Relaxed structures from a DFT study of PCl3 adsorbed on fluorinated monoclinic HfO2(-111), with 18.3 F per nm²

They can include metastable forms and reference structures, such as a clean host or a free molecule. Learned potentials proposed many of the starting structures, and made any amorphous part.

A slab (Cl3F48Hf36O48P), relaxed in r2SCAN+rVV10 with the first 48 atoms held:
136
Lattice="11.8704 0 0 -4.9449 11.0328 0 0 0 32" pbc="T T F"
F 9.338 1.95 5.002
F 3.736 5.632 5
F -1.868 9.308 5
F 0.893 5.012 5.549
F 6.496 1.331 5.55
F 7.156 8.689 5.55
F 2.478 2.905 5.79
F 8.741 6.584 5.793
F 3.136 10.257 5.793
F -0.059 2.375 5.91
F 6.208 6.051 5.912
F 0.603 9.726 5.913
F 7.902 3.656 6.112
F 2.297 7.333 6.113
F -3.308 11.009 6.113
F 10.588 0.273 6.436
F 4.982 3.952 6.436
F -0.624 7.63 6.437
O 4.238 0.622 6.831
Hf 9.644 2.478 6.787
O -1.368 4.301 6.831
Hf 4.039 6.155 6.787
O 4.898 7.978 6.832
Hf -1.566 9.832 6.787
Hf 6.326 0.195 7.047
Hf 0.721 3.875 7.045
Hf 6.986 7.552 7.046
Hf 3.796 2.488 7.232
Hf -1.809 6.166 7.234
Hf 4.457 9.844 7.234
F 8.348 0.873 7.5
F 2.743 4.551 7.499
F -2.862 8.229 7.502
Hf 0.484 0.349 7.714
Hf 6.749 4.027 7.713
Hf 1.143 7.705 7.713
F 1.806 2.053 7.871
O 5.873 2.157 7.941
F 8.072 5.729 7.873
O 0.267 5.835 7.941
F 2.467 9.407 7.875
O 6.533 9.512 7.942
O -0.677 2.062 8.205
O 5.588 5.74 8.205
O -0.017 9.419 8.206
O 8.494 3.226 8.455
O 2.889 6.904 8.455
O -2.716 10.583 8.455
O 3.812 2.913 9.18
O -1.792 6.589 9.17
O 4.472 10.272 9.168
O 6.597 0.208 9.483
O 1.003 3.882 9.491
O 7.26 7.554 9.472
O 0.211 0.253 9.815
O 6.475 3.929 9.818
O 0.872 7.603 9.816
Hf 5.498 1.977 10.105
Hf -0.101 5.65 10.091
Hf 6.164 9.326 10.085
O 4.209 0.42 10.28
Hf -0.289 2.314 10.297
O -1.396 4.099 10.264
Hf 5.973 5.99 10.295
O 4.868 7.775 10.257
Hf 0.368 9.668 10.296
O 9.634 1.687 10.537
Hf 8.53 3.472 10.513
O 4.028 5.362 10.54
Hf 2.927 7.151 10.508
O -1.579 9.037 10.528
Hf -2.683 10.819 10.511
Hf 8.346 0.132 10.711
Hf 2.75 3.804 10.736
Hf -2.867 7.486 10.711
O 1.769 1.845 10.988
O 8.026 5.53 10.986
O 2.418 9.208 10.982
O 7.249 1.906 11.336
O -3.971 9.253 11.321
O 1.644 5.579 11.35
O -1.174 6.544 11.633
O 5.091 10.212 11.631
O 4.426 2.858 11.677
O -0.251 2.573 12.345
O 6.011 6.263 12.348
O 0.394 9.905 12.351
O 2.623 0.003 12.607
O 8.907 3.727 12.612
O 3.31 7.411 12.598
O 3.033 10.972 12.844
F 0.163 0.056 12.928
O 2.37 3.614 12.88
F 6.427 3.759 12.912
O -3.235 7.308 12.851
F 0.829 7.412 12.932
Hf 1.489 1.753 13.073
Hf 7.756 5.447 13.081
Hf 2.15 9.119 13.083
F 5.522 1.202 13.315
F -0.119 4.913 13.311
F 6.162 8.586 13.317
Hf 4.466 3.288 13.637
Hf -1.165 6.967 13.575
Hf 5.106 10.636 13.569
Hf 7.552 1.906 13.741
Hf 1.923 5.595 13.711
Hf -3.679 9.271 13.751
O 9.643 1.479 13.925
O 4.008 5.169 13.93
Hf -1.398 3.311 14.044
Hf 4.858 6.994 14.026
O -1.595 8.834 13.976
Hf -0.745 10.659 14.03
F 3.275 1.754 14.307
F -2.363 5.511 14.38
F 3.911 9.178 14.375
F 0.347 2.123 14.685
F 6.59 5.783 14.689
F 1.001 9.492 14.692
F 8.39 3.359 14.925
F 2.707 7.069 14.89
F -2.889 10.737 14.925
F 5.937 2.829 14.963
F 0.149 6.579 15.017
F 6.436 10.236 15.013
F 7.442 0.73 15.229
F 1.691 4.475 15.222
F 8.018 8.115 15.241
F 4.533 0.188 15.81
F -1.058 3.841 15.824
F 5.183 7.516 15.811
P 3.791 3.426 16.844
Cl 2.192 2.374 17.514
Cl 3.521 5.271 17.649
Cl 5.294 2.693 17.991

A slab (Cl3F48Hf36O48P), relaxed in r2SCAN+rVV10 with the first 48 atoms held:
136
Lattice="11.8704 0 0 -4.9449 11.0328 0 0 0 32" pbc="T T F"
F 9.338 1.95 5.002
F 3.736 5.632 5
F -1.868 9.308 5
F 0.893 5.012 5.549
F 6.496 1.331 5.55
F 7.156 8.689 5.55
F 2.478 2.905 5.79
F 8.741 6.584 5.793
F 3.136 10.257 5.793
F -0.059 2.375 5.91
F 6.208 6.051 5.912
F 0.603 9.726 5.913
F 7.902 3.656 6.112
F 2.297 7.333 6.113
F -3.308 11.009 6.113
F 10.588 0.273 6.436
F 4.982 3.952 6.436
F -0.624 7.63 6.437
O 4.238 0.622 6.831
Hf 9.644 2.478 6.787
O -1.368 4.301 6.831
Hf 4.039 6.155 6.787
O 4.898 7.978 6.832
Hf -1.566 9.832 6.787
Hf 6.326 0.195 7.047
Hf 0.721 3.875 7.045
Hf 6.986 7.552 7.046
Hf 3.796 2.488 7.232
Hf -1.809 6.166 7.234
Hf 4.457 9.844 7.234
F 8.348 0.873 7.5
F 2.743 4.551 7.499
F -2.862 8.229 7.502
Hf 0.484 0.349 7.714
Hf 6.749 4.027 7.713
Hf 1.143 7.705 7.713
F 1.806 2.053 7.871
O 5.873 2.157 7.941
F 8.072 5.729 7.873
O 0.267 5.835 7.941
F 2.467 9.407 7.875
O 6.533 9.512 7.942
O -0.677 2.062 8.205
O 5.588 5.74 8.205
O -0.017 9.419 8.206
O 8.494 3.226 8.455
O 2.889 6.904 8.455
O -2.716 10.583 8.455
O 3.811 2.913 9.169
O -1.793 6.593 9.17
O 4.473 10.268 9.177
O 6.604 0.204 9.486
O 0.995 3.878 9.475
O 7.26 7.56 9.481
O 0.211 0.25 9.817
O 6.477 3.926 9.816
O 0.871 7.607 9.815
Hf 5.502 1.973 10.09
Hf -0.1 5.649 10.087
Hf 6.162 9.329 10.096
O 4.21 0.42 10.268
Hf -0.293 2.312 10.296
O -1.397 4.097 10.261
Hf 5.972 5.989 10.296
O 4.871 7.776 10.275
Hf 0.37 9.668 10.3
O 9.63 1.684 10.537
Hf 8.531 3.472 10.511
O 4.025 5.362 10.53
Hf 2.923 7.146 10.512
O -1.577 9.04 10.537
Hf -2.679 10.826 10.513
Hf 8.347 0.128 10.726
Hf 2.738 3.81 10.713
Hf -2.865 7.484 10.713
O 1.761 1.853 10.985
O 8.023 5.53 10.984
O 2.424 9.203 10.989
O 7.245 1.901 11.344
O 1.636 5.579 11.327
O -3.963 9.258 11.336
O 4.43 2.869 11.634
O -1.173 6.536 11.635
O 5.091 10.219 11.659
O -0.261 2.569 12.348
O 5.998 6.225 12.352
O 0.406 9.919 12.351
O 2.644 0.048 12.609
O 8.915 3.732 12.602
O 3.3 7.386 12.606
O -3.234 7.293 12.848
F 0.166 0.068 12.921
O 2.365 3.627 12.854
F 6.433 3.73 12.938
F 0.826 7.407 12.936
O 3.029 10.969 12.866
Hf 1.489 1.765 13.079
Hf 7.753 5.437 13.084
Hf 2.15 9.109 13.086
F 5.479 1.231 13.307
F -0.109 4.896 13.321
F 6.168 8.558 13.305
Hf 4.437 3.288 13.575
Hf -1.162 6.955 13.573
Hf 5.116 10.639 13.601
Hf 7.519 1.906 13.727
Hf -3.67 9.257 13.741
Hf 1.918 5.585 13.762
O 9.606 1.479 13.937
O -1.58 8.829 13.938
Hf -1.414 3.303 14.037
O 4.003 5.158 13.973
Hf 4.857 6.982 14.033
Hf -0.744 10.661 14.043
F 3.24 1.832 14.38
F -2.357 5.499 14.38
F 3.928 9.151 14.35
F 0.33 2.117 14.685
F 6.604 5.809 14.692
F 1 9.475 14.693
F 8.314 3.375 14.901
F 2.711 7.069 14.914
F -2.85 10.72 14.915
F 5.75 2.893 15.019
F 0.171 6.546 15.014
F 6.541 10.181 14.971
F 7.28 0.777 15.221
F 8.07 8.094 15.235
F 1.752 4.433 15.253
F 4.522 0.157 15.825
F -1.097 3.816 15.825
F 5.185 7.524 15.817
Cl 4.437 10.983 16.948
Cl 0.454 0.823 17.746
P 6.157 10.214 17.871
Cl 5.542 10.337 19.821

A slab (Cl3F48Hf36O48P), relaxed in r2SCAN+rVV10 with the first 48 atoms held:
136
Lattice="11.8704 0 0 -4.9449 11.0328 0 0 0 32" pbc="T T F"
F 9.338 1.95 5.002
F 3.736 5.632 5
F -1.868 9.308 5
F 0.893 5.012 5.549
F 6.496 1.331 5.55
F 7.156 8.689 5.55
F 2.478 2.905 5.79
F 8.741 6.584 5.793
F 3.136 10.257 5.793
F -0.059 2.375 5.91
F 6.208 6.051 5.912
F 0.603 9.726 5.913
F 7.902 3.656 6.112
F 2.297 7.333 6.113
F -3.308 11.009 6.113
F 10.588 0.273 6.436
F 4.982 3.952 6.436
F -0.624 7.63 6.437
O 4.238 0.622 6.831
Hf 9.644 2.478 6.787
O -1.368 4.301 6.831
Hf 4.039 6.155 6.787
O 4.898 7.978 6.832
Hf -1.566 9.832 6.787
Hf 6.326 0.195 7.047
Hf 0.721 3.875 7.045
Hf 6.986 7.552 7.046
Hf 3.796 2.488 7.232
Hf -1.809 6.166 7.234
Hf 4.457 9.844 7.234
F 8.348 0.873 7.5
F 2.743 4.551 7.499
F -2.862 8.229 7.502
Hf 0.484 0.349 7.714
Hf 6.749 4.027 7.713
Hf 1.143 7.705 7.713
F 1.806 2.053 7.871
O 5.873 2.157 7.941
F 8.072 5.729 7.873
O 0.267 5.835 7.941
F 2.467 9.407 7.875
O 6.533 9.512 7.942
O -0.677 2.062 8.205
O 5.588 5.74 8.205
O -0.017 9.419 8.206
O 8.494 3.226 8.455
O 2.889 6.904 8.455
O -2.716 10.583 8.455
O 3.812 2.911 9.174
O -1.794 6.59 9.172
O 4.472 10.27 9.171
O 6.6 0.204 9.479
O 0.999 3.882 9.483
O 7.26 7.556 9.478
O 0.211 0.251 9.816
O 6.476 3.928 9.816
O 0.872 7.604 9.816
Hf 5.504 1.972 10.092
Hf -0.103 5.65 10.091
Hf 6.164 9.327 10.088
O 4.211 0.419 10.274
Hf -0.291 2.312 10.298
O -1.395 4.097 10.266
Hf 5.972 5.989 10.298
O 4.869 7.774 10.266
Hf 0.367 9.666 10.296
O 9.633 1.685 10.537
Hf 8.53 3.471 10.515
O 4.025 5.361 10.537
Hf 2.926 7.149 10.511
O -1.58 9.039 10.531
Hf -2.681 10.824 10.514
Hf 8.345 0.131 10.715
Hf 2.741 3.804 10.72
Hf -2.868 7.487 10.716
O 1.762 1.847 10.988
O 8.025 5.53 10.987
O 2.419 9.207 10.984
O 7.246 1.902 11.333
O 1.64 5.579 11.344
O -3.968 9.257 11.331
O -1.175 6.545 11.637
O 5.091 10.215 11.638
O 4.432 2.86 11.65
O -0.257 2.559 12.349
O 6.006 6.245 12.351
O 0.391 9.898 12.352
O 2.644 0.039 12.609
O 8.916 3.731 12.607
O 3.305 7.405 12.606
F 0.166 0.049 12.939
O 2.368 3.612 12.856
F 6.435 3.74 12.92
O -3.239 7.302 12.857
F 0.829 7.404 12.94
O 3.027 10.971 12.852
Hf 1.49 1.754 13.087
Hf 7.754 5.439 13.084
Hf 2.147 9.115 13.082
F 5.5 1.2 13.305
F -0.121 4.903 13.307
F 6.153 8.574 13.321
Hf 4.455 3.279 13.588
Hf -1.165 6.962 13.578
Hf 5.101 10.635 13.575
Hf 1.919 5.58 13.722
Hf 7.527 1.897 13.761
Hf -3.691 9.258 13.763
O 9.618 1.474 13.948
O 4.003 5.152 13.924
Hf -1.407 3.303 14.038
Hf 4.852 6.978 14.037
O -1.604 8.831 13.974
Hf -0.75 10.655 14.037
F 3.26 1.815 14.37
F -2.362 5.509 14.383
F 3.906 9.175 14.379
F 0.325 2.111 14.684
F 6.591 5.782 14.691
F 0.998 9.478 14.691
F 8.348 3.373 14.914
F 2.717 7.036 14.909
F -2.898 10.743 14.914
F 5.856 2.828 14.975
F 0.156 6.554 15.017
F 6.431 10.224 15.018
F 7.394 0.729 15.243
F 1.703 4.428 15.213
F 8.01 8.107 15.252
F 4.516 0.152 15.819
F -1.075 3.835 15.82
F 5.172 7.497 15.822
Cl 4.153 3.967 17.111
Cl 1.815 1.868 17.516
P 2.288 3.793 18.04
Cl 2.917 3.515 19.972
